Relaxed point defects in SmLuO3 (Pnma)

Each is one defect in a periodic cell, named by the atoms that it adds and removes. Nearby atoms may have rearranged, and its site needn't be the most stable one. Unless it was free, the lattice is the bulk crystal's, which may come from another functional.

Lu in place of one O atom (Lu17O47Sm16, charge +5), loosely relaxed in r2SCAN:
80
Lattice="0 0 11.3223 -5.9368 -8.2816 5.6612 5.9368 -8.2816 5.6612" pbc="T T T"
Sm -0.352 -2.245 2.97
O 1.001 -3.865 3.815
O -1.912 -3.586 4.774
O -0.44 -6.208 5.087
Lu -0.033 -8.295 5.713
Lu -0.031 -4.123 5.707
Sm -2.705 -6.204 5.761
Sm 3.335 -6.212 5.758
O 0.48 -2.076 6.354
O 1.816 -7.661 6.737
O 1.823 -4.748 6.733
O -4.246 -7.601 6.869
O 4.667 -7.667 7.256
O -2.488 -10.464 7.567
O -1.276 -7.577 7.587
O -1.252 -4.798 7.61
O 3.348 -10.412 7.79
Sm 0.817 -6.2 8.156
Lu -3.141 -8.675 8.282
Lu 3.018 -8.353 8.448
Lu -2.952 -12.429 8.499
Sm -0.197 -10.455 8.472
Sm -0.202 -2.019 8.483
Lu 2.961 -12.403 8.653
Lu -1.805 -6.197 9.224
O 2.801 -6.215 9.195
O 1.094 -8.857 9.509
O 1.109 -3.597 9.512
O -4.77 -9.073 9.567
O 1.184 -11.769 9.652
O -1.784 -11.474 10.161
O 4.193 -8.886 10.156
O -2.247 -8.053 10.292
O -2.232 -4.345 10.29
O -0.144 -6.215 10.406
O -0.38 -14.496 10.539
Sm 2.59 -10.178 11.101
Lu -0.061 -12.33 11.302
Sm -3.265 -10.084 11.306
Lu 0.043 -8.227 11.347
Lu -0.062 -0.097 11.285
Sm 3.364 -6.205 11.434
Lu 0.048 -4.206 11.355
O 0.373 -10.302 12.132
Sm -2.635 -6.221 12.056
O 0.36 -2.129 12.122
O 1.903 -7.753 12.277
O 1.91 -4.662 12.288
O 1.692 -13.119 12.554
O -4.194 -7.761 12.552
O -1.265 -13.067 12.922
O 4.779 -7.654 13.018
O -1.138 -7.698 13.142
O -1.136 -4.735 13.142
O 3.452 -10.225 13.209
O -2.581 -10.297 13.432
Sm 0.133 -14.511 13.866
Lu 2.788 -12.006 13.941
Lu -2.903 -12.351 14.107
Lu 2.988 -8.27 14.151
Sm -0.354 -10.16 14.3
Lu -2.989 -8.314 14.315
Sm 0.375 -6.216 14.29
O -3.305 -6.218 14.859
O 2.697 -6.208 14.881
O 0.994 -8.528 15.132
O 1.176 -11.604 15.234
O -4.75 -8.979 15.312
O -1.74 -11.821 15.818
O 4.151 -9.242 15.806
O -0.182 -14.492 16.123
O -1.9 -8.857 16.08
Sm -3.342 -10.538 16.772
Lu 0.008 -16.537 16.928
Lu 0.018 -12.447 16.916
Sm 2.683 -10.627 16.98
O 0.485 -10.341 17.67
O 1.754 -12.937 18.207
O -1.134 -12.997 18.696
Sm 0.278 -14.482 19.689

Lu in place of one O atom (Lu17O47Sm16, charge -1), loosely relaxed in r2SCAN:
80
Lattice="0 0 11.3223 -5.9368 -8.2816 5.6612 5.9368 -8.2816 5.6612" pbc="T T T"
Sm -0.464 -2.207 2.978
O 0.977 -3.809 3.718
O -1.87 -3.728 4.619
O -0.26 -6.293 5.034
Sm 3.329 -6.391 5.688
Lu 0.033 -4.087 5.668
Lu 5.915 -8.264 5.754
Sm -2.663 -6.057 5.867
O 2.122 -4.494 6.397
O 0.394 -2.116 6.435
O 1.984 -8.07 6.499
O -4.269 -7.474 6.775
O -1.37 -7.676 7.241
Sm 0.689 -6.3 7.441
O 4.728 -7.585 7.459
O -1.196 -4.788 7.481
O -2.523 -10.382 7.652
O 3.277 -10.39 7.735
Lu -3.219 -8.466 8.328
Lu 2.862 -4.132 8.411
Lu -2.931 -12.396 8.512
Lu 2.843 -12.439 8.521
Lu 2.905 -8.317 8.546
Sm -0.371 -1.901 8.587
Sm -0.314 -10.141 8.689
Lu -1.288 -6.36 9.106
O 2.541 -6.199 9.097
O 1.067 -11.796 9.549
O -4.784 -9.095 9.615
O 1.191 -3.338 9.609
O 1.377 -9.093 9.894
O -1.76 -11.518 10.129
O -1.751 -8.572 10.101
O -1.729 -3.266 10.145
O 4.181 -9.06 10.191
O -0.415 -14.405 10.613
O -0.318 -6.096 10.945
Sm 2.599 -10.5 11.233
Lu -0.099 -12.337 11.296
Sm -3.276 -10.204 11.309
Lu 5.893 -8.321 11.291
Sm 3.216 -6.015 11.284
Lu -0.06 -4.007 11.316
Lu 0.098 -8.221 11.417
Sm -2.621 -6.304 11.772
O 0.305 -10.29 12.145
O 0.386 -1.972 12.188
O 1.852 -12.717 12.297
O -4.024 -7.988 12.335
O 1.886 -4.467 12.297
O 1.818 -7.443 12.454
O -1.203 -4.58 13.12
O -1.043 -12.766 13.212
O 4.92 -7.945 13.202
O -1.137 -7.657 13.183
O -2.605 -10.34 13.433
O 3.317 -10.29 13.383
Sm 0.282 -14.361 14.067
Lu 2.909 -8.25 14.106
Sm 0.327 -6.051 14.1
Lu 2.901 -12.28 14.183
Lu -2.952 -8.303 14.246
Sm -0.391 -10.528 14.257
O -3.344 -6.239 14.948
O 2.576 -6.194 14.898
O 1.156 -9.033 15.208
O 1.079 -12.032 15.273
O -4.855 -8.705 15.251
O -1.8 -9.165 15.84
O 4.071 -8.677 15.935
O -1.907 -12.082 15.958
O -0.42 -14.575 16.22
Sm -3.334 -10.548 16.85
Sm 2.612 -10.191 16.893
Lu -0.116 -8.463 16.904
Lu -0.02 -12.493 17.1
O 0.349 -10.444 17.797
O 1.663 -13.247 18.213
O -1.257 -13.258 18.727
Sm 0.302 -14.621 19.799

Lu in place of one O atom (Lu17O47Sm16, charge -3), loosely relaxed in r2SCAN:
80
Lattice="0 0 11.3223 -5.9368 -8.2816 5.6612 5.9368 -8.2816 5.6612" pbc="T T T"
Sm -0.325 -2.063 2.995
O 1.239 -3.385 4.056
O -1.627 -3.525 4.421
O -0.475 -6.212 4.938
Lu -0.078 -8.289 5.734
Sm 3.324 -6.412 5.722
Lu 0.045 -4.184 5.717
Sm -2.7 -6.157 5.817
O -3.813 -8.147 6.306
O 0.396 -2.105 6.479
O 1.962 -8.032 6.615
O 1.702 -5.102 6.833
O 4.87 -7.936 7.335
O -1.392 -4.251 7.276
O -1.184 -7.387 7.501
O 3.373 -10.488 7.793
O -2.619 -10.286 7.809
Lu -3.113 -8.189 8.41
Lu 2.947 -4.163 8.435
Lu 3.116 -8.413 8.507
Sm 0.909 -6.666 8.466
Lu -3.002 -12.352 8.588
Sm -0.521 -2.274 8.58
Sm -0.41 -10.398 8.737
Lu -1.592 -5.556 8.867
O 3.137 -6.305 9.315
O 0.992 -12.018 9.402
O 1.057 -3.8 9.488
O 1.219 -8.871 9.572
O -4.861 -8.731 9.551
O -1.806 -3.595 10.136
O 4.248 -9.004 10.246
O -1.805 -8.793 10.185
O -1.794 -11.728 10.283
O -0.325 -14.538 10.568
O -0.424 -6.236 10.602
Sm 2.658 -10.456 11.166
Sm -3.302 -10.189 11.192
Lu 0.031 -8.261 11.328
Lu 5.908 -8.305 11.438
Lu -0.026 -4.173 11.359
Lu -0.038 -12.459 11.493
Sm 3.393 -5.999 11.524
Sm -2.653 -6.364 11.721
O 2.098 -12.544 11.764
O 0.372 -10.3 11.979
O 0.296 -2.128 12.071
O -4.012 -8.008 12.344
O 1.771 -7.465 12.398
O 1.888 -4.469 12.368
O -1.507 -13.371 12.809
O -1.137 -7.885 13.148
O 4.741 -7.532 13.104
O -1.173 -4.892 13.073
O -2.558 -10.457 13.344
O 3.158 -10.195 13.345
Lu 2.25 -12.222 13.956
Lu 2.935 -8.208 14.097
Sm 0.297 -6.359 14.144
Sm -0.346 -10.169 14.206
Lu -2.957 -4.221 14.201
Sm -0.17 -14.547 14.313
Lu -3.063 -8.399 14.266
O -3.435 -6.33 14.885
O 2.582 -6.111 14.892
O 0.985 -8.459 15.122
O -4.839 -9.18 15.154
O 1.254 -11.179 15.559
O 4.104 -8.822 15.845
O -1.843 -12.01 15.923
O -1.748 -9.086 15.874
O -0.294 -14.456 16.547
Lu -5.832 -8.334 16.895
Lu 0.08 -12.28 16.994
Sm -3.323 -10.442 16.99
Sm 2.725 -10.242 16.966
O 0.321 -10.277 17.926
O 1.797 -13.08 18.108
O -1.172 -12.807 18.771
Sm 0.278 -14.263 19.744

Lu in place of one O atom (Lu17O47Sm16, charge +2, atomic moments summing to 0.8 μB), loosely relaxed in r2SCAN:
80
Lattice="0 0 11.3223 -5.9368 -8.2816 5.6612 5.9368 -8.2816 5.6612" pbc="T T T"
Sm -0.358 -2.206 2.983
O 1.099 -3.776 3.827
O -1.773 -3.501 4.583
O -0.419 -6.143 4.976
Sm -2.69 -6.389 5.647
Lu 0.015 -8.196 5.661
Lu -0.016 -4.137 5.706
Sm 3.312 -6.055 5.77
O 0.442 -2.055 6.323
O 2.002 -4.411 6.573
O -4.163 -7.866 6.695
O 1.785 -7.46 6.714
O 4.659 -7.528 7.221
O -2.275 -10.556 7.443
O -1.189 -7.607 7.438
O 3.377 -10.333 7.69
O -0.891 -4.54 7.67
Lu -2.98 -8.348 8.446
Lu 3.002 -8.285 8.371
Sm 0.44 -6.283 8.403
Lu -2.843 -4.254 8.435
Sm -0.295 -1.978 8.428
Lu 2.911 -12.382 8.507
Sm -0.239 -10.153 8.853
O 2.707 -6.102 9.105
O -3.463 -6.352 9.256
O 1.191 -8.607 9.535
O -4.63 -9.157 9.601
O 1.162 -3.363 9.634
O 1.339 -11.52 9.768
O -1.698 -11.828 10.105
O 4.207 -8.858 10.109
O -1.728 -8.811 10.267
O -0.362 -14.48 10.588
O 0.005 -6.2 10.585
O -2.292 -4.136 10.59
Sm -3.254 -10.499 11.194
Sm 2.749 -10.259 11.248
Lu -5.871 -8.325 11.226
Lu 0.114 -12.404 11.284
Sm -2.088 -6.589 11.308
Sm 3.265 -6.299 11.307
Lu -0.027 -4.11 11.336
Lu 0.201 -8.293 11.445
O 0.433 -10.353 12.086
O 0.342 -2.075 12.126
O 2.122 -7.97 12.276
O -4.17 -7.305 12.301
O 1.846 -13.172 12.441
O 1.718 -4.871 12.411
O -1.069 -12.759 13.104
O 4.924 -8.027 13.13
O -1.146 -4.691 13.144
O -0.996 -7.683 13.167
O -2.598 -10.208 13.352
O 3.326 -10.491 13.466
Sm 0.26 -14.473 13.803
Lu -2.955 -8.167 14.064
Lu 2.96 -4.202 14.075
Lu -3 -12.303 14.156
Sm -0.342 -10.444 14.202
Lu 2.967 -8.358 14.214
Sm 0.338 -6.043 14.159
O 2.621 -6.297 14.933
O -3.429 -6.137 14.874
O -4.811 -8.726 15.148
O 1.155 -9.052 15.295
O -1.876 -11.526 15.831
O 4.169 -9.182 15.835
O -0.377 -14.595 16.035
O -1.966 -8.564 15.974
Lu 1.416 -13.577 16.601
Sm -3.49 -10.124 16.742
Sm 2.559 -10.422 16.894
Lu 5.81 -8.333 16.929
Lu -0.664 -11.741 17.506
O 0.48 -10.038 18.012
O 1.23 -12.666 18.449
O -1.416 -13.419 18.57
Sm 0.236 -14.614 19.697

Lu in place of one O atom (Lu17O47Sm16, charge +4, atomic moments summing to 0.4 μB), loosely relaxed in r2SCAN:
80
Lattice="0 0 11.3223 -5.9368 -8.2816 5.6612 5.9368 -8.2816 5.6612" pbc="T T T"
Sm -0.343 -2.234 2.969
O 1.122 -3.809 3.811
O -1.779 -3.529 4.606
O -0.403 -6.154 4.981
Sm -2.692 -6.382 5.582
Lu -0.01 -0.153 5.566
Lu 0.021 -8.215 5.66
Sm 3.286 -6.092 5.744
Lu 0.012 -4.15 5.719
O 0.458 -2.075 6.361
O 2.046 -4.42 6.58
O -4.143 -7.835 6.714
O 1.769 -7.467 6.727
O 4.636 -7.546 7.216
O -2.214 -10.641 7.401
O -1.228 -7.635 7.417
O 3.402 -10.305 7.709
O -0.834 -4.542 7.69
Lu 2.989 -8.269 8.403
Sm 0.408 -6.349 8.427
Lu -2.757 -4.283 8.427
Lu 2.882 -12.318 8.544
Sm -0.307 -1.987 8.462
Lu -2.988 -8.24 8.552
Sm -0.287 -10.128 8.858
O 2.635 -6.099 9.171
O -3.465 -6.26 9.344
O 1.121 -8.543 9.517
O -4.66 -9.154 9.594
O 1.291 -11.529 9.731
O 1.257 -3.275 9.655
O -1.707 -11.877 10.104
O 4.132 -8.89 10.16
O -1.752 -8.877 10.258
O -2.13 -3.988 10.524
O -0.187 -6.196 10.621
O -0.326 -14.49 10.661
Sm -3.244 -10.517 11.176
Lu 0.088 -12.388 11.28
Sm 2.701 -10.29 11.291
Sm 3.255 -6.383 11.347
Lu 0.125 -4.05 11.306
Lu 0.105 -8.283 11.418
Sm -2.101 -6.11 11.632
O 0.38 -10.34 12.05
O 0.417 -2.064 12.141
O -4.204 -7.272 12.196
O 2.037 -8.014 12.299
O 1.874 -13.142 12.434
O 1.758 -4.92 12.399
O 4.899 -8.054 13.134
O -1.063 -7.551 13.105
O -1.122 -4.614 13.119
O -1.001 -12.729 13.168
O -2.568 -10.205 13.336
O 3.311 -10.519 13.486
Sm 0.275 -14.516 13.668
Lu -2.986 -8.192 14.015
Lu 3 -4.243 14.066
Lu -2.974 -12.337 14.176
Sm -0.387 -10.424 14.161
Lu 2.932 -8.409 14.223
Sm 0.367 -6.025 14.181
O -3.411 -6.123 14.763
O 2.629 -6.332 14.905
O -4.836 -8.656 15.121
O 1.15 -9.145 15.32
O -1.765 -11.502 15.82
O -0.521 -14.664 15.907
O 4.161 -9.163 15.858
O -1.948 -8.539 15.89
Lu 1.206 -13.869 16.562
Sm -3.407 -10.067 16.76
Lu 5.811 -8.373 16.946
Sm 2.597 -10.445 16.954
Lu -0.651 -11.729 17.549
O 0.503 -10.049 18.024
O 1.434 -12.634 18.207
O -1.317 -13.46 18.558
Sm 0.219 -14.683 19.776

Lu in place of one O atom (Lu17O47Sm16, charge -2, atomic moments summing to 0.6 μB), loosely relaxed in r2SCAN:
80
Lattice="0 0 11.3223 -5.9368 -8.2816 5.6612 5.9368 -8.2816 5.6612" pbc="T T T"
Sm -0.314 -2.06 3.006
O 1.244 -3.382 4.062
O -1.628 -3.537 4.42
O -0.474 -6.214 4.942
Lu -0.079 -8.29 5.731
Sm 3.32 -6.41 5.72
Lu 0.045 -4.181 5.719
Sm -2.685 -6.163 5.806
O -3.852 -8.094 6.351
O 0.396 -2.099 6.481
O 1.959 -8.03 6.621
O 1.696 -5.106 6.832
O 4.856 -7.923 7.328
O -1.39 -4.271 7.293
O -1.189 -7.383 7.501
O 3.384 -10.486 7.788
O -2.611 -10.291 7.795
Lu -3.094 -8.235 8.405
Sm 0.901 -6.661 8.443
Lu 2.932 -4.16 8.435
Lu 3.118 -8.422 8.506
Lu -3.001 -12.356 8.591
Sm -0.518 -2.277 8.581
Sm -0.4 -10.402 8.739
Lu -1.58 -5.552 8.905
O 3.122 -6.304 9.309
O 1.012 -12.008 9.416
O 1.039 -3.81 9.481
O 1.216 -8.862 9.566
O -4.849 -8.721 9.556
O -1.822 -3.613 10.148
O 4.249 -9.007 10.24
O -1.806 -8.779 10.185
O -1.792 -11.714 10.28
O -0.318 -14.537 10.579
O -0.384 -6.238 10.597
Sm 2.661 -10.472 11.143
Sm -3.301 -10.188 11.201
Lu 0.041 -8.268 11.335
Lu 5.907 -8.298 11.436
Lu -0.02 -4.168 11.371
Lu -0.045 -12.45 11.491
Sm 3.394 -6 11.526
Sm -2.644 -6.362 11.713
O 2.096 -12.574 11.787
O 0.384 -10.299 11.993
O 0.299 -2.126 12.083
O -4.016 -7.986 12.348
O 1.771 -7.457 12.398
O 1.896 -4.466 12.364
O -1.519 -13.355 12.804
O -1.154 -7.871 13.135
O 4.74 -7.514 13.092
O -1.183 -4.918 13.058
O -2.562 -10.453 13.35
O 3.173 -10.194 13.32
Lu 2.264 -12.171 13.94
Lu 2.937 -8.208 14.09
Sm 0.295 -6.366 14.145
Sm -0.358 -10.179 14.214
Lu -2.951 -4.22 14.188
Sm -0.197 -14.543 14.291
Lu -3.068 -8.406 14.265
O -3.409 -6.328 14.872
O 2.581 -6.116 14.891
O 0.984 -8.481 15.119
O -4.831 -9.191 15.17
O 1.247 -11.222 15.56
O 4.102 -8.839 15.835
O -1.849 -12.003 15.921
O -1.765 -9.072 15.888
O -0.275 -14.44 16.51
Lu -5.849 -8.344 16.889
Lu 0.059 -12.272 17.019
Sm -3.33 -10.442 16.982
Sm 2.711 -10.246 16.965
O 0.324 -10.274 17.926
O 1.797 -13.084 18.101
O -1.165 -12.812 18.785
Sm 0.286 -14.269 19.755

Lu in place of one O atom (Lu17O47Sm16, charge -4, atomic moments summing to 0.6 μB), relaxed in r2SCAN:
80
Lattice="0 0 11.3223 -5.9368 -8.2816 5.6612 5.9368 -8.2816 5.6612" pbc="T T T"
Lu -2.964 -4.228 2.912
Sm -0.329 -2.08 2.992
O 1.236 -3.402 4.063
O -1.628 -3.497 4.435
O -0.484 -6.214 4.929
Lu -5.754 -8.209 5.617
Lu -0.097 -8.304 5.726
Sm 3.302 -6.425 5.72
Lu 0.026 -4.179 5.733
Lu -0.012 -0.033 5.763
Sm -2.733 -6.149 5.876
O -3.681 -8.247 6.271
O 0.409 -2.102 6.495
O 1.937 -8.05 6.612
O 1.675 -5.106 6.859
O 4.807 -7.922 7.298
O -1.382 -4.219 7.313
O -1.162 -7.393 7.521
O 3.366 -10.5 7.804
O -2.615 -10.312 7.831
Lu -3.11 -8.185 8.4
Lu 2.932 -4.145 8.432
Lu 3.112 -8.431 8.501
Sm 0.915 -6.689 8.465
Lu -2.991 -12.366 8.597
Sm -0.521 -2.222 8.612
Sm -0.408 -10.413 8.758
Lu -1.578 -5.541 8.88
O 3.135 -6.307 9.306
O 0.983 -12.049 9.394
O -4.854 -8.757 9.546
O 1.089 -3.719 9.53
O 1.221 -8.88 9.576
O -1.794 -3.587 10.149
O 4.254 -8.986 10.238
O -1.806 -8.782 10.188
O -1.8 -11.729 10.292
O -0.484 -14.534 10.409
O -0.401 -6.221 10.614
Sm 2.649 -10.412 11.186
Sm -3.293 -10.194 11.183
Lu 0.029 -8.259 11.327
Lu -0.017 -4.148 11.373
Lu 0.002 -12.542 11.473
Sm 3.401 -6.018 11.525
Sm -2.635 -6.347 11.717
O 2.142 -12.482 11.771
O 0.338 -10.315 11.94
O 0.309 -2.094 12.078
O -4.014 -7.972 12.355
O 1.785 -7.496 12.389
O 1.888 -4.491 12.378
O -1.538 -13.35 12.79
O -1.137 -7.87 13.141
O 4.726 -7.571 13.079
O -1.163 -4.866 13.092
O -2.564 -10.448 13.337
O 3.135 -10.192 13.367
Lu 2.241 -12.226 13.956
Lu 2.935 -8.206 14.122
Sm 0.295 -6.353 14.145
Sm -0.331 -10.19 14.182
Sm -0.22 -14.514 14.284
Lu -3.05 -8.393 14.274
O -3.449 -6.332 14.906
O 2.536 -6.119 14.89
O 0.975 -8.467 15.113
O -4.855 -9.104 15.15
O 1.26 -11.179 15.569
O -1.722 -9.144 15.835
O -1.828 -12.047 15.909
O 4.12 -8.833 15.852
O -0.27 -14.467 16.568
Lu 0.089 -12.284 16.99
Sm -3.312 -10.459 16.992
Sm 2.74 -10.242 16.973
O 0.289 -10.288 17.937
O 1.828 -13.06 18.098
O -1.181 -12.838 18.755
Sm 0.289 -14.315 19.671
